Relaxed structures from a DFT study of Cu on Ga's site at the As core of the 30° Shockley partial in GaAs (F-43m)

They can include metastable forms and reference structures, such as a clean host or a free molecule. Learned potentials proposed many of the starting structures, and made any amorphous part.

The defect in the dipole's cell (As288CuGa287), relaxed in r2SCAN:
576
Lattice="21.4436 -19.6645 0.9696 20.3312 19.6645 -0.8532 0 0 16.0337" pbc="T T T"
As 12.492 9.397 -0.372
Ga 28.723 10.227 -0.281
As 17.18 6.116 -0.196
As 24.148 6.121 -0.155
Ga 19.503 6.93 -0.159
Ga 26.455 6.937 -0.205
As 19.483 9.387 -0.169
As 26.426 9.389 -0.207
Ga 14.825 10.207 -0.241
Ga 21.802 10.203 -0.16
As 14.855 12.671 -0.212
Ga 24.214 3.669 -0.102
As 21.807 12.659 -0.122
Ga 17.187 13.484 -0.135
Ga 24.118 13.48 -0.147
As 24.144 15.934 -0.069
As 17.254 15.942 -0.047
Ga 19.586 16.777 -0.018
As 12.89 -0.519 0.07
Ga 26.862 -2.859 0.233
Ga 13.009 -2.93 0.333
As 31.644 -3.586 0.391
Ga 10.728 -6.294 0.48
Ga 31.624 -6.07 0.49
As 10.762 -3.888 0.492
As 8.393 -7.005 0.605
Ga 6.109 -2.892 0.734
Ga 34 -2.809 0.858
As 6.147 -0.423 0.878
Ga 3.909 0.443 0.974
As 41.228 -0.423 1.103
Ga 38.938 0.412 1.164
As 4.216 2.886 1.204
As 34.165 -0.366 1.283
Ga 6.579 3.688 1.265
As 6.635 6.145 1.365
Ga 34.489 3.748 1.507
As 34.527 6.19 1.541
Ga 8.986 6.912 1.537
As 11.415 2.781 1.647
Ga 11.328 10.246 1.607
As 32.19 2.994 1.675
As 13.681 6.117 1.704
Ga 29.907 6.997 1.675
As 29.891 9.436 1.7
As 9.568 -0.629 1.822
Ga 13.723 3.654 1.771
Ga 27.678 3.678 1.848
As 27.62 6.134 1.791
Ga 16.006 6.935 1.794
Ga 22.985 6.932 1.849
As 15.998 9.395 1.776
As 22.958 9.385 1.841
Ga 18.322 10.208 1.833
Ga 25.268 10.2 1.806
As 25.262 12.65 1.84
As 18.415 2.85 1.894
As 25.38 2.855 1.906
Ga 20.731 3.663 1.91
As 20.671 6.117 1.854
As 18.341 12.667 1.871
Ga 20.661 13.486 1.893
As 23.218 -0.421 2.042
As 30.045 -0.409 1.952
Ga 11.772 0.362 2.049
Ga 18.55 0.401 2.049
Ga 25.519 0.402 2.004
As 20.713 15.943 1.979
Ga 23.03 16.776 1.963
As 16.243 -0.424 2.086
As 18.73 -16.788 2.211
Ga 21.042 -15.957 2.176
As 21.045 -3.686 2.189
Ga 16.41 -2.872 2.222
Ga 23.357 -2.872 2.188
As 21.107 -13.502 2.253
Ga 16.499 -12.668 2.315
Ga 23.428 -12.684 2.26
As 16.503 -10.219 2.341
As 23.451 -10.228 2.289
Ga 18.813 -9.406 2.294
Ga 25.776 -9.414 2.329
As 18.792 -6.954 2.278
As 25.769 -6.957 2.303
Ga 21.103 -6.139 2.258
As 14.13 -3.729 2.341
As 28.054 -3.68 2.28
Ga 30.374 -2.823 2.318
Ga 14.162 -6.172 2.37
Ga 28.095 -6.137 2.373
Ga 9.56 -3.015 2.429
Ga 32.171 0.654 2.378
As 30.451 -10.269 2.471
Ga 11.875 -9.437 2.474
As 11.861 -6.996 2.505
As 32.794 -6.939 2.528
Ga 7.233 -6.201 2.625
As 7.252 -3.761 2.683
Ga 35.135 -6.154 2.751
As 35.192 -3.693 2.84
Ga 7.49 0.412 2.775
Ga 37.548 -2.891 2.935
As 2.836 -0.424 2.984
Ga 0.553 0.42 3.041
As 37.792 -0.437 3.15
Ga 35.509 0.366 3.249
As 7.79 2.83 3.258
As 35.616 2.857 3.463
Ga 10.173 3.571 3.579
As 10.163 6.062 3.578
Ga 33.378 6.991 3.565
As 12.493 9.4 3.639
Ga 31.083 3.847 3.69
As 31.049 6.261 3.683
Ga 12.49 6.923 3.684
Ga 28.736 10.225 3.725
As 14.918 2.848 3.825
As 28.84 2.86 3.84
As 17.184 6.121 3.815
Ga 26.461 6.947 3.8
As 19.488 9.391 3.839
As 26.431 9.398 3.8
Ga 14.825 10.216 3.768
Ga 21.805 10.208 3.849
As 14.847 12.68 3.801
As 21.91 2.852 3.925
Ga 17.241 3.665 3.883
Ga 24.214 3.669 3.904
As 24.155 6.123 3.851
Ga 19.505 6.934 3.852
As 21.817 12.666 3.885
Ga 17.18 13.486 3.878
Ga 24.131 13.487 3.861
As 24.184 15.946 3.937
As 19.754 -0.419 4.048
Ga 22.052 0.401 4.031
Ga 28.913 0.38 3.976
As 17.236 15.943 3.974
Ga 19.565 16.774 3.996
As 26.628 -0.423 4.052
Ga 15.05 0.403 4.077
As 22.183 -16.782 4.175
Ga 17.577 -15.962 4.232
Ga 24.512 -15.952 4.184
As 17.582 -3.692 4.222
As 24.532 -3.692 4.216
Ga 19.881 -2.869 4.184
Ga 26.85 -2.867 4.248
As 12.735 -0.441 4.198
As 17.639 -13.503 4.304
As 24.584 -13.497 4.268
Ga 19.95 -12.683 4.266
Ga 26.918 -12.684 4.328
As 19.966 -10.227 4.295
As 26.951 -10.223 4.347
Ga 22.283 -9.411 4.29
As 22.268 -6.956 4.271
Ga 17.634 -6.144 4.285
Ga 24.588 -6.145 4.292
Ga 12.945 -2.885 4.318
As 13.05 -10.239 4.445
Ga 15.352 -9.416 4.362
As 15.333 -6.972 4.358
As 29.301 -6.937 4.401
As 31.661 -3.585 4.396
Ga 29.288 -9.413 4.45
Ga 10.675 -6.141 4.501
Ga 31.63 -6.07 4.494
As 10.641 -3.666 4.521
As 8.386 -6.993 4.613
Ga 6.174 -2.902 4.734
As 6.411 -0.438 4.839
Ga 34.041 -2.846 4.851
Ga 4.091 0.418 4.949
Ga 32.254 0.649 4.862
As 41.155 -0.425 5.135
Ga 38.868 0.415 5.207
As 4.248 2.875 5.202
As 34.379 -0.432 5.278
Ga 6.599 3.678 5.259
As 6.646 6.14 5.361
Ga 34.509 3.754 5.486
Ga 8.989 6.925 5.544
As 32.227 2.975 5.64
As 34.534 6.195 5.55
Ga 11.329 10.254 5.615
As 11.382 2.782 5.697
As 13.674 6.11 5.721
Ga 29.902 7.006 5.713
As 29.89 9.443 5.72
Ga 13.72 3.644 5.799
Ga 27.669 3.683 5.826
As 27.616 6.139 5.799
Ga 16.005 6.932 5.804
As 15.996 9.393 5.783
As 22.96 9.387 5.849
Ga 18.323 10.206 5.84
Ga 25.27 10.199 5.816
As 30.242 -0.353 5.945
As 18.435 2.856 5.905
As 25.372 2.855 5.915
Ga 20.744 3.67 5.92
As 20.679 6.123 5.862
Ga 22.991 6.934 5.855
As 25.26 12.649 5.854
As 18.344 12.664 5.876
Ga 20.664 13.486 5.897
As 16.305 -0.423 6.048
Ga 18.593 0.407 6.032
Ga 25.481 0.402 6.04
As 20.721 15.943 5.977
Ga 23.038 16.781 5.957
As 23.19 -0.423 6.065
As 18.715 -16.786 6.223
Ga 21.031 -15.955 6.188
As 21.043 -3.687 6.203
Ga 16.413 -2.873 6.213
Ga 23.353 -2.872 6.2
As 21.102 -13.5 6.263
Ga 16.504 -12.666 6.325
Ga 23.422 -12.676 6.27
As 23.452 -10.22 6.297
Ga 18.814 -9.405 6.306
Ga 25.779 -9.406 6.339
As 18.791 -6.954 6.292
As 25.777 -6.947 6.311
Ga 21.102 -6.139 6.27
As 14.122 -3.708 6.304
As 28.077 -3.66 6.283
Ga 30.402 -2.786 6.315
Ga 11.633 0.385 6.276
As 16.505 -10.217 6.36
Ga 14.164 -6.159 6.359
Ga 28.106 -6.123 6.377
As 30.452 -10.261 6.48
Ga 11.878 -9.441 6.45
As 11.868 -7.002 6.451
As 32.791 -6.934 6.54
Ga 7.232 -6.21 6.643
Ga 9.531 -3.001 6.645
As 7.231 -3.77 6.728
Ga 35.131 -6.149 6.771
As 35.178 -3.689 6.877
As 2.874 -0.416 6.925
Ga 37.529 -2.879 6.957
Ga 0.585 0.422 6.999
Ga 7.358 0.436 6.962
As 37.708 -0.418 7.207
As 9.527 -0.607 7.275
Ga 35.412 0.442 7.338
As 7.758 2.858 7.286
As 35.598 2.901 7.483
Ga 10.153 3.603 7.62
As 10.153 6.084 7.591
Ga 33.371 6.998 7.574
As 12.494 9.407 7.647
Ga 31.084 3.73 7.676
As 31.069 6.183 7.682
Ga 12.487 6.932 7.696
Ga 28.725 10.229 7.736
As 14.946 2.853 7.837
As 28.812 2.885 7.839
As 17.194 6.132 7.824
Ga 26.457 6.939 7.812
As 19.489 9.395 7.849
As 26.428 9.39 7.81
Ga 14.829 10.214 7.776
As 14.857 12.676 7.806
Ga 28.999 0.441 7.909
As 21.912 2.852 7.938
Ga 17.258 3.68 7.888
Ga 24.216 3.671 7.915
As 24.151 6.124 7.862
Ga 19.513 6.941 7.86
Ga 21.806 10.208 7.858
As 21.809 12.663 7.895
Ga 17.189 13.488 7.882
Ga 24.12 13.481 7.871
As 24.145 15.935 7.948
As 26.698 -0.41 8.028
As 17.256 15.944 7.971
Ga 19.588 16.778 8
As 19.731 -0.415 8.07
Ga 15.218 0.413 8.057
Ga 22.029 0.4 8.054
As 22.192 -16.782 8.173
Ga 17.577 -15.959 8.248
Ga 24.522 -15.954 8.181
As 17.566 -3.686 8.229
As 24.543 -3.684 8.222
Ga 19.869 -2.866 8.193
Ga 26.862 -2.858 8.248
As 12.973 -0.447 8.172
As 17.64 -13.502 8.315
As 24.587 -13.499 8.266
Ga 19.951 -12.682 8.277
Ga 26.922 -12.693 8.329
As 19.972 -10.226 8.304
Ga 22.288 -9.408 8.299
As 22.275 -6.954 8.279
Ga 17.622 -6.139 8.294
Ga 24.595 -6.138 8.299
Ga 12.994 -2.906 8.325
As 26.952 -10.228 8.352
Ga 15.337 -9.405 8.371
As 15.313 -6.95 8.369
As 29.295 -6.935 8.411
As 31.644 -3.585 8.408
As 13.029 -10.216 8.457
Ga 29.285 -9.409 8.456
Ga 10.734 -6.295 8.5
Ga 31.624 -6.068 8.505
As 10.763 -3.887 8.515
As 8.397 -7.002 8.622
Ga 6.109 -2.895 8.75
Ga 34 -2.809 8.875
As 6.152 -0.423 8.894
Ga 3.912 0.445 8.992
As 41.228 -0.423 9.123
Ga 38.938 0.411 9.182
As 4.22 2.889 9.219
As 34.162 -0.366 9.299
Ga 6.582 3.69 9.284
As 6.635 6.149 9.379
Ga 34.488 3.749 9.524
As 34.527 6.191 9.559
Ga 8.98 6.937 9.557
Ga 11.328 10.254 9.625
As 11.418 2.816 9.687
As 32.19 2.996 9.693
As 13.687 6.131 9.725
Ga 29.909 7.002 9.693
As 29.894 9.443 9.718
As 9.607 -0.605 9.806
Ga 13.736 3.671 9.801
As 27.622 6.138 9.808
Ga 16.013 6.944 9.812
As 16.001 9.403 9.794
Ga 25.273 10.207 9.823
As 18.432 2.858 9.918
As 25.382 2.857 9.923
Ga 20.743 3.672 9.93
Ga 27.678 3.681 9.866
As 20.679 6.125 9.873
Ga 22.992 6.939 9.867
As 22.963 9.392 9.858
Ga 18.326 10.213 9.85
As 18.343 12.671 9.889
As 25.269 12.658 9.857
Ga 20.664 13.489 9.911
As 30.042 -0.408 9.969
Ga 25.52 0.403 10.022
As 20.718 15.945 9.997
Ga 23.037 16.779 9.982
As 16.297 -0.416 10.108
As 23.22 -0.419 10.059
Ga 11.804 0.412 10.138
Ga 18.585 0.41 10.074
As 18.73 -16.789 10.227
Ga 21.042 -15.957 10.193
As 21.047 -3.685 10.205
Ga 16.414 -2.867 10.234
Ga 23.357 -2.87 10.205
As 21.108 -13.502 10.27
Ga 16.499 -12.668 10.332
Ga 23.428 -12.684 10.277
As 23.452 -10.227 10.305
Ga 18.814 -9.405 10.311
Ga 25.776 -9.413 10.346
As 18.793 -6.953 10.294
As 25.769 -6.956 10.32
Ga 21.105 -6.137 10.274
As 28.053 -3.679 10.297
Ga 30.373 -2.822 10.334
As 16.505 -10.218 10.358
Ga 14.156 -6.139 10.387
Ga 28.094 -6.135 10.389
As 14.116 -3.677 10.354
Ga 9.569 -2.991 10.449
Ga 32.168 0.655 10.395
As 30.448 -10.252 10.488
Ga 11.878 -9.429 10.494
As 11.864 -6.983 10.529
As 32.794 -6.933 10.546
Ga 7.241 -6.191 10.641
As 7.262 -3.748 10.7
Ga 35.136 -6.151 10.769
Ga 7.511 0.424 10.781
As 35.192 -3.692 10.858
Ga 37.548 -2.891 10.953
As 2.844 -0.422 11.002
Ga 0.558 0.421 11.059
As 37.79 -0.436 11.167
Ga 35.507 0.367 11.265
As 7.799 2.842 11.269
As 35.616 2.857 11.479
Ga 10.179 3.604 11.631
As 10.156 6.088 11.586
Ga 33.379 6.993 11.583
Ga 31.083 3.848 11.707
As 31.051 6.264 11.7
Ga 12.486 6.928 11.703
As 12.494 9.406 11.657
Ga 28.742 10.238 11.743
As 14.924 2.849 11.845
As 17.186 6.125 11.833
Ga 26.466 6.954 11.818
As 26.437 9.407 11.817
Ga 14.825 10.217 11.786
As 14.848 12.682 11.818
As 21.915 2.854 11.945
As 28.841 2.862 11.857
Ga 17.245 3.669 11.9
Ga 24.218 3.672 11.922
As 24.16 6.128 11.869
Ga 19.509 6.938 11.869
As 19.49 9.394 11.857
Ga 21.809 10.212 11.867
As 21.822 12.67 11.903
Ga 17.18 13.487 11.895
Ga 24.138 13.493 11.879
Ga 28.913 0.38 11.994
As 17.238 15.944 11.991
As 24.196 15.952 11.955
Ga 19.566 16.775 12.013
As 19.768 -0.417 12.075
As 26.627 -0.422 12.07
Ga 15.057 0.394 12.069
Ga 22.061 0.403 12.054
As 22.184 -16.782 12.191
Ga 17.578 -15.963 12.248
Ga 24.514 -15.952 12.2
As 17.581 -3.69 12.236
As 24.532 -3.691 12.233
Ga 19.881 -2.869 12.199
As 17.641 -13.504 12.319
As 24.585 -13.496 12.284
Ga 19.952 -12.683 12.283
Ga 26.919 -12.684 12.345
As 19.968 -10.226 12.312
Ga 22.285 -9.41 12.306
As 22.268 -6.956 12.287
Ga 17.636 -6.14 12.3
Ga 24.588 -6.144 12.309
Ga 26.85 -2.866 12.266
As 12.74 -0.35 12.298
As 26.951 -10.222 12.364
Ga 15.351 -9.41 12.374
As 15.332 -6.961 12.366
As 29.299 -6.932 12.42
As 31.66 -3.583 12.413
Ga 12.952 -2.812 12.354
As 13.051 -10.235 12.463
Ga 29.286 -9.406 12.469
Ga 10.681 -6.106 12.522
Ga 31.63 -6.067 12.512
As 10.651 -3.62 12.547
As 8.395 -6.975 12.631
Ga 6.187 -2.888 12.754
Ga 34.04 -2.845 12.868
As 6.439 -0.429 12.857
Ga 32.254 0.65 12.879
Ga 4.109 0.419 12.966
As 41.156 -0.424 13.15
Ga 38.868 0.415 13.223
As 4.248 2.877 13.218
As 34.379 -0.431 13.295
Ga 6.598 3.676 13.272
As 6.647 6.139 13.376
Ga 34.51 3.754 13.503
As 34.535 6.195 13.566
Ga 8.989 6.928 13.562
Ga 11.327 10.253 13.634
As 11.32 2.67 13.654
As 32.228 2.976 13.656
As 13.653 6.077 13.732
Ga 29.903 7.008 13.729
As 29.891 9.446 13.737
Ga 13.645 3.586 13.795
Ga 27.67 3.684 13.844
As 27.617 6.141 13.816
Ga 15.988 6.91 13.819
As 15.988 9.379 13.799
Ga 25.276 10.208 13.833
As 18.431 2.853 13.922
As 25.374 2.856 13.933
Ga 20.743 3.669 13.937
As 20.679 6.123 13.879
Ga 22.993 6.937 13.872
As 22.964 9.392 13.866
Ga 18.317 10.197 13.857
As 18.341 12.658 13.893
As 25.271 12.662 13.871
Ga 20.663 13.483 13.914
As 30.242 -0.352 13.963
As 20.722 15.941 13.993
Ga 23.04 16.782 13.974
As 16.299 -0.423 14.062
As 23.193 -0.423 14.087
Ga 18.589 0.403 14.052
Ga 25.483 0.402 14.06
As 18.716 -16.786 14.24
Ga 21.033 -15.955 14.205
As 21.042 -3.687 14.22
Ga 16.409 -2.874 14.228
Ga 23.352 -2.873 14.218
As 21.103 -13.5 14.28
Ga 16.505 -12.665 14.338
Ga 23.424 -12.676 14.287
As 23.452 -10.22 14.314
Ga 18.815 -9.404 14.322
As 18.79 -6.952 14.309
As 25.777 -6.947 14.328
Ga 21.102 -6.139 14.286
As 14.118 -3.707 14.319
As 28.076 -3.66 14.302
Ga 30.402 -2.785 14.333
Cu 11.606 0.356 14.289
As 16.506 -10.215 14.37
Ga 25.779 -9.406 14.357
Ga 14.166 -6.157 14.37
Ga 28.106 -6.122 14.397
As 30.45 -10.258 14.498
Ga 11.878 -9.436 14.466
As 11.867 -6.994 14.465
As 32.79 -6.933 14.557
Ga 7.247 -6.184 14.661
Ga 9.559 -2.913 14.674
Ga 35.13 -6.149 14.789
As 7.259 -3.737 14.751
As 35.177 -3.689 14.894
As 2.878 -0.416 14.937
Ga 37.528 -2.879 14.974
Ga 0.588 0.421 15.013
Ga 7.393 0.426 14.995
As 37.708 -0.418 15.223
As 9.6 -0.514 15.344
As 7.743 2.858 15.303
Ga 35.412 0.443 15.355
As 35.6 2.902 15.5
Ga 10.153 3.556 15.581
As 10.153 6.057 15.597
Ga 33.372 6.997 15.589
Ga 31.085 3.73 15.693
As 31.069 6.183 15.697
Ga 12.479 6.917 15.706
As 14.908 2.822 15.835
Ga 29 0.44 15.928
As 28.813 2.885 15.855
Ga 17.227 3.658 15.897
As 26.7 -0.41 16.046
Ga 15.138 0.373 16.046
As 21.908 2.85 15.955
As 19.722 -0.418 16.092
Ga 22.024 0.397 16.074
As 22.193 -16.783 16.19
Ga 24.523 -15.954 16.198
As 17.562 -3.687 16.247
As 24.543 -3.684 16.239
Ga 19.866 -2.87 16.21
Ga 17.579 -15.958 16.265
As 17.64 -13.5 16.331
As 24.588 -13.499 16.284
Ga 19.951 -12.681 16.294
Ga 26.924 -12.696 16.345
As 19.971 -10.226 16.321
Ga 22.287 -9.408 16.316
As 22.274 -6.953 16.296
Ga 17.621 -6.139 16.312
Ga 24.594 -6.139 16.316
As 26.952 -10.231 16.37
Ga 15.339 -9.409 16.383
As 15.314 -6.959 16.378
As 29.295 -6.938 16.43
As 13.029 -10.217 16.471
Ga 29.285 -9.413 16.477
